Relaxed structures from a DFT study of Nb in place of Ti at the 180° domain wall on (110) in tetragonal PbTiO3

They can include metastable forms and reference structures, such as a clean host or a free molecule. Learned potentials proposed many of the starting structures, and made any amorphous part.

The defect with the wall at one place (NbO132Pb44Ti43, charge +1), relaxed in r2SCAN+rVV10:
220
Lattice="8.2658 5.5229 0 -8.2658 5.5229 0 -0.0016 2.7615 30.3827" pbc="T T T"
O -2.072 2.484 0.035
O 2.06 2.485 0.034
O -2.072 8.007 0.034
O 2.062 8.007 0.034
Pb -0.274 1.225 1.439
O -4.055 3.882 1.404
Ti -2.253 3.943 1.379
O 0.077 3.882 1.403
Ti 1.878 3.943 1.379
O 4.21 3.882 1.403
Pb -4.407 6.748 1.44
Pb -0.273 6.749 1.439
Pb 3.86 6.749 1.441
O 0.079 9.405 1.403
Ti -2.255 9.466 1.378
Ti 1.88 9.466 1.378
O -1.937 2.528 2.777
O 2.196 2.528 2.777
O -6.078 5.297 2.758
O -1.945 5.297 2.758
O 2.187 5.297 2.757
O 6.32 5.297 2.757
O -1.937 8.051 2.777
O 2.196 8.051 2.777
O 0.1 1.152 4.117
Pb -4.491 3.931 4.137
Pb -0.359 3.931 4.137
Pb 3.774 3.931 4.137
Ti -6.388 6.686 4.148
O -4.032 6.675 4.117
Ti -2.255 6.687 4.148
O 0.1 6.675 4.117
Ti 1.878 6.687 4.148
O 4.233 6.675 4.117
Ti 6.011 6.687 4.148
Pb -0.359 9.454 4.136
O -1.941 2.525 5.536
O 2.192 2.525 5.535
O -6.074 5.286 5.517
O -1.94 5.286 5.517
O 2.192 5.286 5.517
O 6.325 5.286 5.517
O -1.94 8.048 5.535
O 2.192 8.047 5.536
Pb -0.359 1.169 6.917
O -4.033 3.914 6.936
Ti -2.255 3.925 6.905
O 0.1 3.913 6.936
Ti 1.878 3.925 6.905
O 4.233 3.914 6.936
Pb -4.491 6.692 6.915
Pb -0.359 6.692 6.915
Pb 3.774 6.692 6.916
Ti -2.255 9.448 6.904
O 0.1 9.437 6.936
Ti 1.878 9.448 6.905
O -1.946 2.535 8.295
O 2.188 2.535 8.295
O -6.07 5.29 8.275
O -1.937 5.289 8.276
O 2.195 5.289 8.276
O 6.329 5.289 8.277
O -1.946 8.058 8.295
O 2.187 8.059 8.296
O 0.079 1.121 9.65
Pb -4.407 3.986 9.612
Pb -0.274 3.986 9.613
Pb 3.859 3.986 9.613
O -4.055 6.644 9.649
O 4.21 6.644 9.65
Pb -0.274 9.509 9.613
O 0.077 6.644 9.65
Ti -6.386 6.704 9.675
Ti -2.254 6.704 9.674
Ti 1.878 6.703 9.674
Ti 6.011 6.704 9.675
O -6.205 5.245 11.018
O -2.073 5.247 11.019
O 2.059 5.246 11.019
O 6.193 5.247 11.019
O -2.101 2.48 11.083
O 2.034 2.479 11.084
O -2.101 8.004 11.082
O 2.03 8.001 11.085
Ti -1.92 3.941 12.406
O -0.119 3.876 12.449
Ti 2.215 3.942 12.407
O 4.015 3.879 12.448
Pb -8.035 6.749 12.45
O -0.12 9.401 12.45
O 4.015 9.399 12.447
Ti -1.92 9.463 12.406
Ti 2.215 9.462 12.406
Pb -3.901 6.748 12.451
Pb 0.233 6.748 12.453
Pb 4.365 6.748 12.455
O 1.895 2.526 13.823
O -2.229 5.288 13.808
O 1.901 5.291 13.808
O 6.037 5.289 13.808
O -2.239 8.047 13.823
O 1.891 8.048 13.825
O 6.027 8.047 13.822
O 1.905 10.812 13.806
Pb 0.302 3.921 15.157
Ti -6.056 6.68 15.166
O -4.278 6.672 15.163
Ti -1.938 6.68 15.174
O -0.154 6.672 15.181
Ti 2.206 6.68 15.175
O 3.984 6.672 15.171
Ti 6.344 6.68 15.17
Pb -3.824 9.445 15.17
Pb 0.302 9.447 15.156
Pb 4.443 9.446 15.17
O -0.146 12.195 15.163
O -2.246 5.293 16.576
O 1.876 5.292 16.573
O -6.378 8.042 16.577
O -2.243 8.043 16.583
O 1.879 8.044 16.583
O 6.018 8.044 16.579
O -2.251 10.816 16.572
O 1.885 10.817 16.568
Ti -1.929 3.909 17.945
Ti 2.199 3.889 17.924
Pb -3.824 6.672 17.948
Pb 0.256 6.674 17.858
Pb 4.453 6.672 17.905
Ti -1.929 9.438 17.946
Ti 2.199 9.457 17.923
Pb 0.293 12.196 17.94
O -0.161 3.908 17.954
O -4.3 9.428 17.953
O -0.161 9.437 17.955
O 3.966 9.441 17.953
O -2.247 5.296 19.341
O 1.866 5.287 19.329
O -6.399 8.056 19.341
O -2.248 8.051 19.343
O 1.866 8.062 19.333
O 6.013 8.058 19.339
O -2.251 10.812 19.337
O 1.868 10.816 19.337
Pb 0.252 3.824 20.718
Ti -6.062 6.674 20.718
O -4.293 6.674 20.718
Ti -1.907 6.674 20.718
O -0.132 6.673 20.718
Nb 2.155 6.674 20.718
O 3.992 6.673 20.718
Ti 6.313 6.674 20.718
Pb -3.816 9.386 20.718
Pb 0.252 9.522 20.717
Pb 4.45 9.482 20.717
O -0.171 12.197 20.718
O -2.247 5.296 22.094
O 1.867 5.285 22.105
O -6.399 8.054 22.096
O -2.249 8.051 22.093
O 1.865 8.061 22.104
O 6.013 8.057 22.096
O -2.251 10.812 22.098
O 1.869 10.815 22.097
Ti -1.93 3.91 23.49
O -0.162 3.907 23.481
Ti 2.199 3.89 23.512
Pb -3.825 6.675 23.487
Pb 4.453 6.675 23.53
O -4.3 9.426 23.482
Ti -1.929 9.439 23.489
O -0.161 9.435 23.481
O 3.966 9.439 23.483
Ti 2.199 9.458 23.512
Pb 0.293 12.199 23.496
Pb 0.256 6.676 23.577
O -2.246 5.291 24.861
O 1.875 5.292 24.861
O -6.379 8.042 24.859
O -2.243 8.042 24.852
O 1.879 8.044 24.853
O 6.018 8.042 24.855
O -2.251 10.814 24.864
O 1.884 10.816 24.867
Pb 0.301 3.924 26.279
Ti -6.057 6.681 26.269
O -4.279 6.671 26.272
Ti -1.939 6.682 26.262
O -0.155 6.671 26.255
Ti 2.206 6.681 26.26
O 3.983 6.671 26.264
Ti 6.343 6.681 26.266
Pb -3.825 9.447 26.266
Pb 4.442 9.449 26.265
Pb 0.301 9.45 26.279
O -0.147 12.194 26.272
O -2.23 5.288 27.628
O 1.901 5.289 27.627
O -6.371 8.047 27.613
O -2.24 8.047 27.612
O 1.891 8.046 27.612
O 6.026 8.046 27.613
O -2.23 10.811 27.628
O 1.904 10.811 27.628
Ti -1.922 3.942 29.029
O -0.12 3.876 28.986
Pb -3.903 6.751 28.984
Pb 0.232 6.751 28.982
Pb 4.364 6.751 28.98
O -4.252 9.401 28.988
O -0.12 9.4 28.986
O 4.014 9.398 28.988
Ti -6.052 9.466 29.029
Ti -1.922 9.465 29.029
Ti 2.214 9.463 29.029
Pb 0.229 12.274 28.986
O -6.234 8.003 30.352
O -2.102 8.002 30.352
O 2.029 8.002 30.351
O 6.164 8.002 30.352

The defect with the wall at one place (NbO132Pb44Ti43, charge +1), relaxed in r2SCAN+rVV10:
220
Lattice="8.2658 5.5229 0 -8.2658 5.5229 0 -0.0016 2.7615 30.3827" pbc="T T T"
O -2.083 2.477 0.036
O 2.05 2.481 0.034
O -2.084 7.999 0.037
O 2.052 8.003 0.036
Pb -0.282 1.225 1.404
O -4.064 3.877 1.401
Ti -2.263 3.94 1.358
O 0.067 3.877 1.4
Ti 1.867 3.941 1.359
O 4.201 3.876 1.401
Pb -4.414 6.749 1.402
Pb -0.283 6.749 1.406
Pb 3.849 6.748 1.404
O 0.067 9.397 1.4
Ti -2.263 9.463 1.358
Ti 1.867 9.461 1.358
O -1.945 2.524 2.776
O 2.187 2.523 2.773
O -6.089 5.287 2.76
O -1.955 5.288 2.759
O 2.18 5.288 2.762
O 6.311 5.288 2.759
O -1.945 8.047 2.776
O 2.191 8.045 2.776
O 0.095 1.148 4.115
Pb -4.486 3.924 4.109
Pb -0.36 3.922 4.121
Pb 3.78 3.921 4.109
Ti -6.393 6.679 4.119
O -4.038 6.67 4.115
Ti -2.261 6.679 4.122
O 0.098 6.671 4.124
Ti 1.875 6.679 4.127
O 4.236 6.67 4.134
Ti 6.02 6.68 4.126
Pb -0.361 9.446 4.122
O -1.942 2.519 5.535
O 2.194 2.518 5.528
O -6.069 5.293 5.521
O -1.933 5.291 5.524
O 2.206 5.291 5.527
O 6.328 5.291 5.527
O -1.937 8.042 5.532
O 2.203 8.043 5.534
Pb 3.825 6.674 6.81
Pb -0.36 1.151 6.9
O -4.023 3.912 6.906
Ti -2.255 3.914 6.897
O 0.115 3.902 6.905
Ti 1.882 3.889 6.875
O 4.243 3.906 6.907
Pb -4.478 6.674 6.892
Pb -0.371 6.673 6.857
Ti -2.255 9.431 6.898
O 0.115 9.438 6.905
Ti 1.882 9.456 6.876
O -1.936 2.527 8.294
O 2.214 2.529 8.291
O -6.053 5.29 8.29
O -1.933 5.288 8.289
O 2.214 5.283 8.283
O 6.328 5.295 8.293
O -1.932 8.057 8.291
O 2.215 8.059 8.283
O 0.108 1.15 9.669
Pb 3.829 3.824 9.669
Pb -0.368 3.863 9.669
Pb -4.437 3.998 9.67
Ti -6.388 6.673 9.669
O -4.013 6.672 9.67
Ti -2.232 6.673 9.669
O 0.09 6.672 9.669
Nb 1.927 6.672 9.669
O 4.212 6.672 9.669
Ti 5.988 6.673 9.669
Pb -0.369 9.481 9.67
O -1.937 2.528 11.043
O 2.214 2.531 11.047
O -6.053 5.292 11.05
O 6.328 5.296 11.047
O -1.932 8.058 11.047
O -1.933 5.289 11.05
O 2.214 5.286 11.058
O 2.215 8.061 11.054
O -4.024 3.913 12.432
Ti -2.256 3.914 12.441
O 0.115 3.903 12.434
Pb -4.478 6.673 12.446
Pb 7.905 6.673 12.439
O -4.024 9.43 12.433
Ti -2.255 9.43 12.441
O 0.115 9.439 12.434
Ti 1.882 3.888 12.463
Pb -0.371 6.672 12.482
Pb 3.824 6.673 12.529
Ti 1.881 9.456 12.463
O -1.934 5.291 13.816
O 2.205 5.291 13.813
O -6.072 8.041 13.81
O -1.937 8.042 13.807
O 2.201 8.043 13.804
O 6.323 8.041 13.803
O -1.939 10.814 13.813
O 2.196 10.816 13.819
Pb -0.361 3.921 15.218
Pb 3.779 3.921 15.229
Ti -6.394 6.679 15.22
O -4.039 6.671 15.224
Ti -2.262 6.679 15.217
O 0.097 6.671 15.215
Ti 1.874 6.679 15.212
O 4.234 6.671 15.205
Ti 6.019 6.679 15.213
Pb -0.362 9.445 15.217
Pb 3.779 9.447 15.231
O 0.094 12.194 15.224
O -1.956 5.288 16.58
O 2.179 5.289 16.578
O -6.08 8.047 16.565
O -1.946 8.047 16.563
O 2.189 8.046 16.562
O 6.32 8.047 16.563
O -1.957 10.811 16.58
O 2.176 10.811 16.58
O 0.066 3.877 17.939
Pb -4.417 6.748 17.935
Pb -0.285 6.748 17.932
Pb 3.847 6.748 17.935
O -4.066 9.399 17.938
O 0.065 9.398 17.939
O 4.2 9.4 17.937
Pb -0.283 12.271 17.935
Ti -2.265 3.94 17.981
Ti 1.866 3.941 17.98
Ti -2.265 9.463 17.981
Ti 1.865 9.461 17.981
O -6.218 8.002 19.304
O -2.083 8 19.303
O 2.05 8.001 19.302
O 6.182 8.001 19.303
O -2.112 5.244 19.369
O 2.021 5.246 19.367
O -2.113 10.767 19.369
O 2.019 10.768 19.368
O -4.263 6.641 20.737
O -0.129 6.642 20.738
O 4.003 6.641 20.737
Ti -6.064 6.704 20.712
Ti -1.93 6.704 20.712
Ti 2.202 6.704 20.713
Ti 6.334 6.704 20.713
O -0.13 12.165 20.738
Pb 0.221 3.987 20.774
Pb -3.912 9.51 20.774
Pb 0.22 9.511 20.774
Pb 4.354 9.511 20.774
O -2.248 5.288 22.111
O 1.886 5.287 22.11
O -6.372 8.056 22.093
O -2.239 8.056 22.092
O 1.894 8.056 22.092
O 6.026 8.057 22.092
O -2.248 10.811 22.111
O 1.885 10.81 22.111
Ti -1.93 3.926 23.482
O -0.152 3.912 23.451
Ti 2.203 3.925 23.482
Pb -3.827 6.693 23.47
Pb 0.306 6.693 23.471
Pb 4.439 6.693 23.472
O -4.285 9.434 23.451
Ti -1.93 9.448 23.483
O -0.153 9.435 23.451
Ti 2.203 9.448 23.482
O 3.981 9.435 23.452
Pb 0.306 12.216 23.471
O -2.244 5.284 24.871
O 1.889 5.285 24.87
O -6.377 8.046 24.852
O -2.244 8.045 24.851
O 1.888 8.046 24.852
O 6.021 8.045 24.851
O -2.245 10.807 24.871
O 1.889 10.807 24.87
Ti -6.063 6.686 26.239
Ti -1.93 6.687 26.239
Ti 2.203 6.686 26.239
Ti 6.336 6.686 26.239
Pb 0.307 9.454 26.25
Pb 4.439 9.454 26.25
Pb 0.306 3.931 26.25
O -4.285 6.674 26.27
O -0.153 6.673 26.27
O 3.98 6.674 26.27
Pb -3.827 9.454 26.251
O -0.153 12.196 26.27
O -2.24 5.296 27.63
O 1.893 5.295 27.628
O -6.381 8.049 27.611
O -2.248 8.05 27.61
O 1.885 8.049 27.612
O 6.017 8.05 27.61
O -2.24 10.819 27.631
O 1.894 10.818 27.63
Pb -3.912 6.748 28.948
Pb 0.221 6.747 28.947
Pb 4.355 6.747 28.947
Pb 0.221 12.271 28.947
Ti -1.931 3.942 29.009
O -0.13 3.881 28.983
O -4.264 9.403 28.985
O -0.13 9.405 28.985
O 4.003 9.404 28.985
Ti -6.065 9.465 29.01
Ti -1.93 9.465 29.009
Ti 2.202 9.465 29.009
O -6.248 8.008 30.355
O -2.112 8.005 30.352
O 2.02 8.009 30.356
O 6.154 8.005 30.352

The defect with the wall at one place (NbO132Pb44Ti43, charge +1), relaxed in r2SCAN+rVV10:
220
Lattice="8.2658 5.5229 0 -8.2658 5.5229 0 -0.0016 2.7615 30.3827" pbc="T T T"
O -2.086 2.48 0.042
O 2.046 2.479 0.042
O -2.087 8.003 0.041
O 2.046 8.002 0.042
Pb -0.287 1.232 1.41
O -4.071 3.879 1.407
Ti -2.269 3.945 1.362
O 0.063 3.879 1.408
Ti 1.864 3.945 1.362
O 4.195 3.879 1.408
Pb -4.42 6.754 1.411
Pb -0.287 6.755 1.411
Pb 3.845 6.754 1.411
O 0.063 9.402 1.408
Ti -2.269 9.467 1.362
Ti 1.864 9.468 1.362
O -1.949 2.53 2.784
O 2.183 2.53 2.783
O -6.092 5.293 2.762
O -1.958 5.293 2.762
O 2.175 5.293 2.762
O 6.308 5.293 2.763
O -1.949 8.052 2.782
O 2.184 8.052 2.783
O 0.091 1.151 4.124
Pb -4.498 3.932 4.112
Pb -0.364 3.932 4.11
Pb 3.767 3.932 4.112
Ti -6.397 6.687 4.132
O -4.042 6.674 4.122
Ti -2.264 6.686 4.131
O 0.091 6.674 4.123
Ti 1.869 6.687 4.132
O 4.225 6.674 4.124
Ti 6.003 6.686 4.131
Pb -0.364 9.455 4.11
O -1.943 2.519 5.544
O 2.187 2.52 5.543
O -6.078 5.287 5.521
O -1.945 5.287 5.521
O 2.187 5.286 5.521
O 6.323 5.289 5.523
O -1.946 8.044 5.542
O 2.186 8.043 5.543
Pb -0.36 1.172 6.891
O -4.033 3.911 6.936
Ti -2.256 3.925 6.888
O 0.099 3.914 6.941
Ti 1.877 3.926 6.891
O 4.233 3.915 6.94
Pb -4.494 6.694 6.888
Pb -0.357 6.694 6.883
Pb 3.771 6.695 6.888
O 0.099 9.437 6.939
Ti -2.255 9.451 6.888
Ti 1.877 9.451 6.891
O -1.943 2.538 8.306
O 2.188 2.536 8.304
O -6.065 5.287 8.279
O -1.938 5.288 8.278
O 2.197 5.289 8.279
O 6.333 5.287 8.282
O -1.947 8.061 8.301
O 2.186 8.06 8.303
Pb -4.396 3.994 9.588
Pb -0.273 4 9.589
Pb 3.869 4.001 9.591
O 0.075 6.638 9.648
Ti -2.242 6.712 9.649
Pb -0.263 9.521 9.595
O 0.091 1.111 9.679
O -4.051 6.643 9.658
O 4.213 6.641 9.658
Ti -6.364 6.709 9.668
Ti 1.877 6.706 9.655
Ti 6.01 6.703 9.659
O -6.18 5.23 11.019
O -2.075 5.235 11.019
O 2.062 5.24 11.014
O 6.216 5.239 11.024
O -2.071 2.448 11.105
O 2.035 2.464 11.098
O -2.103 7.985 11.094
O 2.028 7.985 11.093
Pb 0.123 1.28 12.334
O 4.015 3.872 12.447
Ti -1.927 3.958 12.408
Ti 2.215 3.962 12.392
Pb -3.878 6.776 12.388
Pb 0.233 6.76 12.448
Ti 2.22 9.447 12.382
O 4.023 9.367 12.449
Ti -1.908 9.463 12.41
O -0.119 3.859 12.45
Pb 4.374 6.758 12.457
O -0.11 9.382 12.451
O 1.895 2.53 13.825
O -2.219 5.273 13.816
O 1.899 5.28 13.812
O -2.232 8.042 13.831
O 1.888 8.035 13.833
O 6.043 8.03 13.835
O -2.211 10.805 13.817
O 1.911 10.785 13.816
Pb 0.264 4.009 15.178
Nb -6.101 6.673 15.179
O -4.256 6.663 15.182
Ti -1.944 6.682 15.189
O -0.154 6.661 15.175
Ti 2.214 6.679 15.188
O 3.992 6.663 15.171
Ti 6.371 6.677 15.191
Pb 0.275 9.365 15.177
Pb 4.467 9.399 15.184
Pb -3.803 9.489 15.18
O -0.113 12.186 15.177
O -2.24 5.278 16.575
O 1.879 5.28 16.573
O -6.385 8.04 16.598
O -2.236 8.041 16.586
O 1.886 8.038 16.586
O 6.034 8.035 16.584
O -2.237 10.807 16.572
O 1.873 10.798 16.587
Ti -1.922 3.914 17.958
O -0.154 3.909 17.967
Ti 2.205 3.931 17.976
Pb -3.809 6.673 18.003
Pb 0.3 6.674 17.97
Pb 4.448 6.672 17.964
O -4.293 9.434 17.965
Ti -1.922 9.43 17.959
O -0.155 9.425 17.968
Ti 2.206 9.413 17.979
O 3.974 9.424 17.966
Pb 0.268 12.196 18.044
O -2.247 5.293 19.342
O 1.888 5.294 19.344
O -2.251 8.05 19.344
O 1.885 8.049 19.347
O 6.02 8.05 19.342
O -6.388 8.051 19.345
O -2.244 10.816 19.339
O 1.881 10.815 19.342
Pb 0.3 3.913 20.736
Ti -6.056 6.674 20.729
O -4.286 6.673 20.721
Ti -1.919 6.674 20.734
O -0.15 6.673 20.727
Ti 2.212 6.674 20.736
O 3.983 6.673 20.727
Ti 6.332 6.674 20.73
Pb -3.828 9.434 20.725
Pb 0.299 9.433 20.738
Pb 4.439 9.434 20.726
O -0.158 12.195 20.714
O -2.246 5.294 22.105
O 1.888 5.293 22.105
O -6.381 8.054 22.104
O -2.246 8.055 22.103
O 1.888 8.055 22.104
O 6.019 8.055 22.104
O -2.247 10.816 22.105
O 1.885 10.817 22.106
Ti -1.924 3.914 23.49
O -0.154 3.913 23.484
Ti 2.211 3.913 23.489
Pb -3.827 6.677 23.483
Pb 0.306 6.677 23.486
Pb 4.438 6.676 23.485
O -4.286 9.434 23.485
Ti -1.924 9.438 23.489
O -0.155 9.435 23.483
Ti 2.211 9.439 23.489
O 3.98 9.437 23.485
Pb 0.306 12.199 23.483
O -2.247 5.292 24.869
O 1.887 5.291 24.869
O -6.378 8.049 24.86
O -2.245 8.049 24.86
O 1.889 8.049 24.86
O 6.021 8.05 24.861
O -2.247 10.815 24.869
O 1.885 10.815 24.869
Pb 0.303 3.928 26.248
Ti -6.064 6.685 26.247
Ti -1.931 6.685 26.246
Ti 2.202 6.685 26.247
Ti 6.335 6.685 26.247
Pb -3.83 9.451 26.248
Pb 0.303 9.451 26.248
Pb 4.436 9.451 26.249
O -4.286 6.675 26.273
O -0.153 6.675 26.273
O 3.98 6.675 26.273
O -0.153 12.198 26.273
O -2.239 5.296 27.633
O 1.894 5.296 27.633
O -6.382 8.049 27.617
O -2.249 8.049 27.617
O 1.884 8.049 27.617
O 6.017 8.049 27.617
O -2.239 10.818 27.633
O 1.894 10.819 27.633
Ti -1.933 3.944 29.013
O -0.133 3.881 28.991
Pb -3.915 6.753 28.952
Pb 0.218 6.753 28.952
Pb 4.351 6.753 28.952
O -4.266 9.404 28.991
O -0.133 9.404 28.991
O 4 9.404 28.991
Ti -6.066 9.467 29.013
Ti -1.933 9.467 29.013
Ti 2.2 9.467 29.014
Pb 0.218 12.275 28.952
O -6.251 8.007 30.357
O -2.118 8.007 30.357
O 2.015 8.007 30.356
O 6.148 8.007 30.358

The defect with the wall at one place (NbO132Pb44Ti43, charge +1), relaxed in r2SCAN+rVV10:
220
Lattice="8.2658 5.5229 0 -8.2658 5.5229 0 -0.0016 2.7615 30.3827" pbc="T T T"
O -2.082 2.482 0.035
O 2.051 2.482 0.035
O -2.082 8.005 0.035
O 2.051 8.005 0.035
Pb -0.286 1.228 1.417
O -4.068 3.878 1.401
Ti -2.268 3.942 1.366
O 0.065 3.878 1.401
Ti 1.865 3.942 1.366
O 4.198 3.878 1.401
Pb -4.419 6.751 1.417
Pb -0.286 6.75 1.418
Pb 3.847 6.751 1.417
O 0.065 9.401 1.401
Ti -2.268 9.464 1.366
Ti 1.865 9.464 1.366
O -1.952 2.524 2.775
O 2.181 2.524 2.776
O -6.095 5.29 2.763
O -1.962 5.29 2.761
O 2.171 5.29 2.762
O 6.304 5.29 2.762
O -1.951 8.046 2.775
O 2.182 8.047 2.775
O 0.087 1.15 4.123
Pb -4.501 3.927 4.126
Pb -0.368 3.926 4.126
Pb 3.764 3.927 4.126
Ti -6.401 6.683 4.131
O -4.046 6.673 4.123
Ti -2.268 6.683 4.131
O 0.087 6.673 4.123
Ti 1.866 6.683 4.132
O 4.219 6.673 4.123
Ti 5.998 6.683 4.131
Pb -0.368 9.45 4.125
O -1.952 2.524 5.532
O 2.182 2.524 5.533
O -6.081 5.294 5.526
O -1.949 5.293 5.525
O 2.183 5.293 5.526
O 6.317 5.294 5.525
O -1.951 8.047 5.532
O 2.181 8.047 5.533
Pb -0.372 1.157 6.886
O -4.041 3.912 6.908
Ti -2.272 3.915 6.892
O 0.091 3.911 6.907
Ti 1.859 3.915 6.893
O 4.224 3.913 6.908
Pb -4.504 6.68 6.884
Pb -0.369 6.68 6.878
Pb 3.762 6.68 6.883
Ti -2.273 9.44 6.891
O 0.091 9.436 6.907
Ti 1.859 9.441 6.893
O -1.951 2.53 8.288
O 2.185 2.53 8.288
O -6.08 5.293 8.29
O -1.948 5.293 8.288
O 2.183 5.293 8.29
O 6.316 5.292 8.29
O -1.95 8.053 8.286
O 2.182 8.053 8.289
Pb -4.495 3.922 9.645
Pb 3.77 3.929 9.644
Ti -2.25 6.682 9.647
Ti 1.863 6.682 9.646
O 0.09 1.15 9.696
Pb -0.37 3.921 9.653
Ti -6.399 6.681 9.655
O -4.037 6.672 9.706
O 0.085 6.674 9.691
O 4.22 6.673 9.695
Ti 5.997 6.681 9.653
Pb -0.371 9.449 9.653
O -1.947 2.517 11.048
O 2.193 2.521 11.047
O 2.179 5.298 11.047
O -1.956 8.041 11.048
O 2.185 8.041 11.045
O -6.078 5.294 11.053
O -1.959 5.295 11.053
O 6.313 5.296 11.052
Pb -4.379 6.715 12.268
Pb 7.964 6.714 12.336
O -4.058 3.887 12.413
Ti -2.263 3.93 12.434
O 0.073 3.897 12.404
Ti 1.866 3.959 12.411
Pb -0.307 6.716 12.37
Pb 3.857 6.724 12.366
O -4.061 9.419 12.414
O 0.072 9.41 12.401
Ti 1.863 9.423 12.411
Ti -2.267 9.454 12.435
O -2.082 5.257 13.835
O 2.023 5.263 13.833
O -6.226 8.037 13.791
O -2.068 8.03 13.8
O 2.041 8.03 13.802
O 6.185 8.026 13.807
O -2.095 10.787 13.836
O 2.018 10.777 13.826
Pb 0.183 4.057 15.227
Nb -6.086 6.685 15.174
O -4.226 6.652 15.215
Ti -1.945 6.695 15.18
O -0.129 6.651 15.222
Ti 2.215 6.688 15.177
O 4.014 6.653 15.212
Ti 6.378 6.686 15.178
Pb 0.202 9.375 15.244
Pb 4.416 9.404 15.246
Pb -3.871 9.538 15.243
O -0.085 12.176 15.205
O -2.228 5.274 16.581
O 1.891 5.282 16.582
O 6.041 8.047 16.571
O -6.367 8.051 16.59
O -2.226 8.056 16.573
O 1.891 8.051 16.574
O -2.229 10.809 16.578
O 1.889 10.798 16.591
O -0.142 3.91 17.937
O -4.282 9.438 17.934
O -0.146 9.427 17.932
O 3.986 9.423 17.934
Ti -1.918 3.92 17.966
Ti 2.207 3.938 17.976
Pb -3.803 6.681 17.997
Pb 0.308 6.684 17.967
Pb 4.455 6.683 17.963
Ti -1.922 9.437 17.965
Ti 2.21 9.421 17.978
Pb 0.28 12.206 18.034
O -2.237 5.288 19.344
O 1.897 5.289 19.348
O -6.379 8.049 19.337
O -2.241 8.048 19.336
O 1.895 8.048 19.339
O 6.031 8.047 19.334
O -2.233 10.811 19.341
O 1.89 10.81 19.341
Pb 0.311 3.917 20.749
Ti -6.049 6.677 20.728
O -4.279 6.673 20.719
Ti -1.913 6.676 20.736
O -0.145 6.673 20.729
Ti 2.22 6.676 20.735
O 3.989 6.673 20.726
Ti 6.341 6.676 20.732
Pb -3.82 9.438 20.739
Pb 0.31 9.437 20.75
Pb 4.447 9.437 20.741
O -0.15 12.195 20.715
O -2.242 5.294 22.103
O 1.893 5.294 22.105
O -6.375 8.057 22.098
O -2.242 8.058 22.098
O 1.893 8.058 22.098
O 6.025 8.058 22.098
O -2.242 10.816 22.103
O 1.89 10.817 22.103
Ti -1.917 3.914 23.495
O -0.148 3.913 23.478
Ti 2.218 3.914 23.494
Pb -3.821 6.677 23.489
Pb 0.313 6.677 23.491
Pb 4.444 6.677 23.49
O -4.279 9.434 23.479
Ti -1.918 9.438 23.494
O -0.148 9.434 23.477
Ti 2.218 9.439 23.493
O 3.987 9.436 23.478
Pb 0.313 12.2 23.488
O -2.24 5.291 24.866
O 1.893 5.29 24.866
O -6.37 8.046 24.856
O -2.237 8.046 24.856
O 1.897 8.047 24.856
O 6.029 8.047 24.856
O -2.24 10.813 24.866
O 1.892 10.814 24.865
Ti -1.924 6.683 26.25
Ti 2.209 6.683 26.25
Pb 0.31 3.928 26.256
Ti -6.057 6.683 26.25
O -4.279 6.673 26.269
O -0.146 6.673 26.269
O 3.987 6.673 26.27
Ti 6.342 6.683 26.25
Pb -3.823 9.45 26.257
Pb 0.31 9.45 26.256
Pb 4.443 9.45 26.257
O -0.146 12.195 26.269
O -2.233 5.292 27.628
O 1.9 5.292 27.629
O -6.375 8.047 27.614
O -2.242 8.047 27.614
O 1.891 8.047 27.614
O 6.024 8.047 27.614
O -2.232 10.815 27.628
O 1.901 10.814 27.628
Ti -1.927 3.942 29.016
O -0.126 3.879 28.988
Pb -3.908 6.75 28.961
Pb 0.225 6.75 28.96
Pb 4.357 6.75 28.961
O -4.259 9.402 28.988
O -0.126 9.402 28.988
O 4.006 9.402 28.988
Ti -6.06 9.465 29.017
Ti -1.927 9.465 29.017
Ti 2.206 9.465 29.017
Pb 0.225 12.273 28.961
O -6.245 8.006 30.356
O -2.112 8.006 30.355
O 2.021 8.006 30.355
O 6.154 8.006 30.355
